Relaxed surfaces of OsO2 (P42/mnm)

Miller indices refer to the conventional cell with roughly a = 4.5 Å, c = 3.2 Å. A slab's termination, or an adsorbate's site, needn't be the most stable one. Unless it was free, the lattice is the bulk crystal's, which may come from another functional.

A (001) slab (40 O and 20 Os atoms), relaxed in r2SCAN:
60
Lattice="4.4662 0 0 0 8.9324 0 0 0 30.3467" pbc="T T F"
O 1.322 3.13 7.313
Os 0 4.466 7.313
O 3.144 5.803 7.313
Os 2.136 2.282 8.791
O 3.585 3.612 8.823
O 0.881 5.321 8.823
Os 2.33 6.651 8.791
O 0.928 0.926 8.959
O 3.538 8.006 8.959
Os 0 0 10.315
O 3.105 1.417 10.389
O 1.411 3.125 10.426
Os 0 4.466 10.401
O 3.055 5.807 10.426
O 1.361 7.515 10.389
O 0.859 0.846 11.947
O 3.608 8.086 11.947
Os 2.246 2.227 11.986
O 3.618 3.604 12.006
O 0.848 5.329 12.006
Os 2.22 6.705 11.986
Os 0 0 13.557
O 3.088 1.375 13.574
O 1.377 3.085 13.576
Os 0 4.466 13.593
O 3.089 5.848 13.576
O 1.378 7.558 13.574
O 0.856 0.856 15.158
Os 2.233 2.233 15.173
O 3.61 3.61 15.189
O 0.856 5.322 15.189
Os 2.233 6.699 15.173
O 3.61 8.076 15.158
Os 0 0 16.754
O 3.089 1.382 16.771
O 1.378 3.091 16.773
Os 0 4.466 16.79
O 3.088 5.841 16.773
O 1.377 7.551 16.771
O 0.848 0.863 18.34
O 3.618 8.07 18.34
Os 2.22 2.239 18.36
O 3.608 3.62 18.4
O 0.859 5.312 18.4
Os 2.246 6.694 18.36
Os 0 0 19.946
O 3.055 1.341 19.92
O 1.411 7.592 19.92
O 1.361 3.049 19.958
Os 0 4.466 20.031
O 3.105 5.883 19.958
O 3.538 3.54 21.387
O 0.928 5.392 21.387
O 0.881 0.855 21.524
O 3.585 8.078 21.524
Os 2.33 2.184 21.555
Os 2.136 6.748 21.555
Os 0 0 23.034
O 3.144 1.336 23.034
O 1.322 7.596 23.034

A (212) slab (72 O and 36 Os atoms), relaxed in r2SCAN:
108
Lattice="9.4861 0 0 -2.15 10.7682 0 0 0 25.6044" pbc="T T F"
O -0.83 9.578 6.74
O 2.931 1.871 7.529
O 2.788 4.642 7.455
O 1.721 10.004 7.497
O 1.831 7.289 7.553
Os 0.507 8.565 7.808
Os 1.647 3.196 7.873
Os -1.595 10.561 8.031
O 0.291 1.723 8.198
O -0.845 7.376 8.316
Os 4.141 0.803 8.445
O 0.301 4.423 8.419
Os 3.023 6.182 8.454
O 7.115 2.633 8.627
O 6.008 8.033 8.607
O 6.022 10.721 8.669
O 6.88 5.397 8.846
Os 5.874 3.904 9.143
Os 4.746 9.286 9.12
O 4.538 2.551 9.51
O 3.443 7.93 9.516
O 4.34 5.321 9.609
Os 7.331 7.057 9.582
O 3.355 10.737 9.579
Os 8.396 1.701 9.664
O 1.862 3.411 9.82
O 0.787 8.857 9.775
O 2.912 0.838 9.975
O 1.782 6.212 9.977
Os -0.607 10.198 10.198
Os 0.484 4.777 10.304
O 8.675 3.387 10.714
O 7.631 8.737 10.666
O 0.223 0.81 10.844
O -0.859 6.167 10.837
Os 2.074 7.914 10.944
Os 3.159 2.534 10.962
O 4.964 9.657 11.028
O 6.004 4.239 11.072
O 6.007 7.018 11.124
O 7.078 1.66 11.169
Os 5.774 0.267 11.538
Os 4.677 5.636 11.543
O 2.327 9.63 11.928
O 3.382 4.244 11.979
O 4.437 1.647 12.109
O 3.341 7.028 12.107
Os 6.279 8.729 12.144
Os 7.345 3.35 12.2
O 0.768 5.075 12.297
O -0.32 10.466 12.263
O 1.786 2.494 12.437
O 0.704 7.875 12.406
Os 0.49 1.086 12.802
Os -0.585 6.471 12.802
O 7.613 5.066 13.198
O 6.531 10.447 13.168
O 8.636 2.475 13.341
O 7.548 7.866 13.307
Os 0.972 9.591 13.405
O 6.029 0.526 13.495
Os 2.038 4.212 13.461
O 4.976 5.913 13.498
O 4.935 8.697 13.625
O 5.989 3.311 13.677
Os 4.692 1.906 14.067
Os 3.64 7.305 14.061
O 3.389 0.513 14.435
O 2.31 5.923 14.481
O 2.312 8.702 14.533
O 3.352 3.284 14.576
Os 5.158 10.407 14.643
Os 6.242 5.027 14.661
O 0.758 1.362 14.76
O -0.31 6.775 14.767
O 0.686 4.204 14.938
O -0.358 9.554 14.89
Os 7.833 8.164 15.3
Os 8.924 2.744 15.406
O 7.554 1.335 15.629
O 6.535 6.729 15.628
O 7.53 4.084 15.83
O 6.455 9.53 15.784
Os 2.071 0.472 15.941
O 4.962 2.204 16.025
Os 0.985 5.884 16.022
O 3.977 7.62 15.995
O 4.873 5.011 16.088
O 3.779 10.39 16.094
Os 3.571 3.655 16.484
Os 2.442 9.037 16.462
O 1.437 7.544 16.758
O 2.295 2.22 16.935
O 2.308 4.908 16.998
O 1.202 10.308 16.978
Os 6.325 1.369 17.16
Os 5.294 6.759 17.15
O -1.471 8.518 17.185
O -0.324 5.565 17.288
O 0.689 0.45 17.407
Os 0.425 2.38 17.573
Os 6.67 9.745 17.731
Os 7.81 4.376 17.797
O 7.536 0.302 18.075
O 6.595 2.937 18.108
O 6.485 5.652 18.052
O 5.528 8.299 18.149
O -0.339 3.364 18.864

A (320) slab (72 O and 36 Os atoms), relaxed in r2SCAN:
108
Lattice="6.3867 0 0 0 16.1031 0 0 0 25.5283" pbc="T T F"
O 0.636 1.423 6.364
O 0.013 5.857 7.168
O 3.215 5.814 7.274
Os 1.691 0.339 7.523
O 4.667 1.398 7.614
Os 6.295 2.36 7.799
O 1.593 3.589 7.883
Os 3.059 2.273 7.956
O 4.842 3.681 7.965
Os 1.596 5.564 8.249
Os 4.832 5.578 8.268
O 0.325 15.434 8.38
O 2.953 15.358 8.382
O 0.017 11.879 8.472
O 3.199 11.877 8.556
O 1.605 7.465 8.776
O 4.804 7.471 8.785
Os 0.009 8.614 9.177
Os 3.204 8.615 9.174
O 1.605 9.816 9.301
O 4.802 9.813 9.28
O 0.027 5.33 9.54
O 3.198 5.307 9.525
Os 1.595 11.756 9.598
Os 4.818 11.778 9.552
O 6.38 2.125 9.738
O 3.184 2.084 9.829
O 4.815 13.724 9.857
O 1.611 13.645 10.035
Os 0.036 14.899 10.148
Os 3.217 14.871 10.17
O 4.815 16.053 10.455
O 1.623 16.033 10.583
O 3.225 11.527 10.849
O 6.375 11.523 10.847
Os 1.59 1.836 10.957
Os 4.797 1.85 10.957
O 0.006 8.269 11.027
O 3.201 8.27 11.024
O 1.603 3.768 11.223
O 4.799 3.776 11.236
Os 0.012 4.96 11.435
Os 3.202 4.958 11.424
O 1.609 6.137 11.71
O 4.797 6.135 11.71
O 6.382 1.614 12.141
O 3.207 14.475 12.089
O 6.38 14.471 12.075
O 3.191 1.612 12.151
Os 1.602 8.031 12.197
Os 4.795 8.024 12.206
O 1.602 9.958 12.522
O 4.793 9.953 12.534
Os 0.004 11.139 12.742
Os 3.197 11.139 12.742
O 1.602 12.324 12.95
O 4.792 12.319 12.961
O 0.013 4.56 13.342
O 3.204 4.562 13.333
Os 4.792 14.246 13.286
Os 1.6 14.253 13.278
O 0.015 7.806 13.409
O 3.188 7.802 13.394
O 1.597 0.04 13.774
O 4.786 0.037 13.774
Os 6.383 1.214 14.049
Os 3.193 1.216 14.059
O 1.595 2.398 14.248
O 4.792 2.406 14.26
Os 1.598 4.324 14.526
Os 4.805 4.338 14.526
O 0.002 14.008 14.457
O 3.194 14.007 14.459
O 0.019 10.755 14.636
O 3.169 10.75 14.635
O 4.771 6.244 14.901
O 1.579 6.224 15.028
Os 3.178 7.407 15.313
Os 6.358 7.378 15.336
O 4.783 8.633 15.448
O 1.58 8.554 15.626
O 0.015 4.049 15.745
O 3.211 4.091 15.654
O 6.368 0.844 15.943
Os 1.577 10.5 15.932
Os 4.8 10.521 15.885
O 3.197 0.868 15.959
O 1.593 12.464 16.203
O 4.79 12.461 16.182
Os 3.191 13.662 16.309
Os 6.385 13.664 16.306
O 1.591 14.807 16.698
O 4.789 14.812 16.707
O 3.195 10.4 16.928
O 6.378 10.398 17.012
O 6.069 6.844 17.103
O 3.442 6.92 17.101
Os 1.562 0.596 17.215
Os 4.799 0.61 17.234
O 1.553 2.493 17.518
Os 3.336 3.901 17.528
O 4.802 2.585 17.601
Os 0.1 3.814 17.685
O 1.727 4.776 17.869
Os 4.703 5.835 17.96
O 3.18 0.36 18.209
O 6.381 0.317 18.315
O 5.759 4.751 19.12

A (212) slab (36 O and 18 Os atoms), relaxed in r2SCAN with the first 22 atoms held:
54
Lattice="5.4904 0 0 1.8573 9.3025 0 0 0 25.51" pbc="T T F"
O 3.865 9.177 10.692
O 4.752 0.372 10.837
Os 3.633 3.563 10.931
O 2.514 6.754 11.026
O 5.259 7.252 11.171
Os 6.378 5.707 11.555
O 2.007 4.163 11.939
O 4.752 4.661 12.084
Os 3.633 7.852 12.179
O 0.656 1.74 12.273
O 3.402 2.238 12.418
Os 4.521 0.694 12.802
O 2.007 8.451 13.186
O 4.752 8.95 13.331
Os 1.776 2.838 13.426
O 6.147 6.029 13.52
O 3.402 6.527 13.665
Os 4.521 4.982 14.049
O 5.64 3.437 14.434
O 2.895 3.936 14.579
Os 1.776 7.126 14.673
O 4.289 1.015 14.767
O 1.531 1.001 6.759
O 1.519 3.682 7.457
O 4.221 3.202 7.58
Os 2.685 2.184 7.778
Os 0.364 0.487 8.042
O 3.904 0.605 8.185
Os 5.545 4.192 8.449
O 4.333 7.472 8.642
O 1.673 7.993 8.673
Os 2.837 6.47 9.126
O 3.896 4.916 9.506
O 1.127 5.369 9.588
Os 5.48 8.562 9.66
O 2.495 2.459 9.763
O 5.264 3.005 9.985
Os 0.882 1.395 10.207
O 1.522 1.523 14.92
Os 4.523 9.295 15.316
O 5.664 7.734 15.645
O 2.93 8.207 15.787
Os 5.408 2.136 16.018
O 4.292 5.388 15.986
O 1.541 5.771 16.123
Os 2.609 4.189 16.489
O 3.878 2.911 16.758
O 1.121 3.247 17.014
O 2.433 0.187 17.195
Os 5.363 6.532 17.166
O 5.405 0.784 17.302
Os 2.683 8.521 17.703
O 3.857 7.077 18.093
O 6.627 7.491 18.112

A (310) slab (64 O and 32 Os atoms), relaxed in r2SCAN:
96
Lattice="6.3867 0 0 0 14.1234 0 0 0 25.6787" pbc="T T F"
O 0.656 0.75 7.048
O 3.207 9.199 7.412
O 4.857 6.885 7.536
O 0.037 9.177 7.541
Os 6.386 5.997 7.556
O 1.543 6.867 7.617
Os 1.718 13.512 7.865
O 4.696 0.346 8.246
Os 1.654 8.639 8.421
Os 4.794 8.659 8.382
O 0.347 12.33 8.447
O 2.976 12.257 8.438
Os 6.31 1.245 8.681
Os 3.089 1.12 8.808
O 0.013 4.642 8.83
O 3.217 4.613 8.944
O 1.615 2.385 9.116
O 4.826 2.439 9.196
O 4.82 10.345 9.379
O 3.249 8.021 9.544
O 1.647 10.206 9.548
O 0.004 8.059 9.565
Os 1.642 4.204 9.952
Os 4.78 4.212 9.97
Os 3.243 11.33 10.038
Os 0.054 11.357 10.014
O 0.008 0.524 10.496
O 3.199 0.462 10.571
O 4.843 12.385 10.621
O 1.614 6.021 10.715
O 4.815 6.027 10.725
O 1.636 12.33 10.734
O 0.022 3.694 11.103
O 3.207 3.7 11.094
Os 0.02 7.127 11.256
Os 3.215 7.121 11.256
Os 1.602 14.061 11.601
Os 4.813 14.075 11.604
O 0.017 10.449 11.749
O 3.219 10.453 11.771
O 1.617 8.189 11.851
O 4.81 8.193 11.851
O 1.608 1.73 12.34
O 4.803 1.737 12.359
O 0.009 13.545 12.693
O 3.206 13.542 12.699
Os 0.013 2.828 12.831
Os 3.207 2.821 12.848
Os 1.619 9.885 12.836
Os 4.813 9.888 12.843
O 0.013 6.231 12.98
O 3.202 6.227 12.986
O 1.61 3.912 13.32
O 4.802 3.919 13.338
O 1.616 11.58 13.827
O 4.811 11.584 13.828
O 0.025 9.32 13.908
O 3.211 9.324 13.929
Os 1.62 5.697 14.074
Os 4.796 5.712 14.078
Os 3.213 12.645 14.423
Os 0.022 12.651 14.423
O 0.013 1.949 14.584
O 3.215 1.955 14.575
O 4.829 7.442 14.945
O 1.622 13.745 14.953
O 4.807 13.752 14.964
O 0.006 5.187 15.108
O 1.649 7.387 15.058
O 3.202 5.125 15.183
Os 0.05 8.443 15.64
Os 1.586 1.437 15.709
Os 4.835 1.445 15.726
Os 3.247 8.416 15.664
O 4.841 9.567 16.131
O 3.197 11.714 16.113
O 0.056 11.752 16.134
O 1.626 9.428 16.3
O 1.632 3.211 16.482
O 4.808 3.264 16.563
O 0.023 1.037 16.735
O 3.206 1.008 16.849
Os 6.282 4.529 16.871
Os 3.116 4.404 16.998
O 3.54 7.443 17.232
O 6.169 7.516 17.24
Os 1.6 11.114 17.296
Os 4.847 11.134 17.258
O 1.502 5.303 17.433
Os 4.911 6.261 17.814
O 3.231 10.596 18.138
O 1.663 12.888 18.143
O 4.737 12.906 18.062
Os 3.193 13.775 18.123
O 0.014 10.574 18.267
O 3.85 4.9 18.631
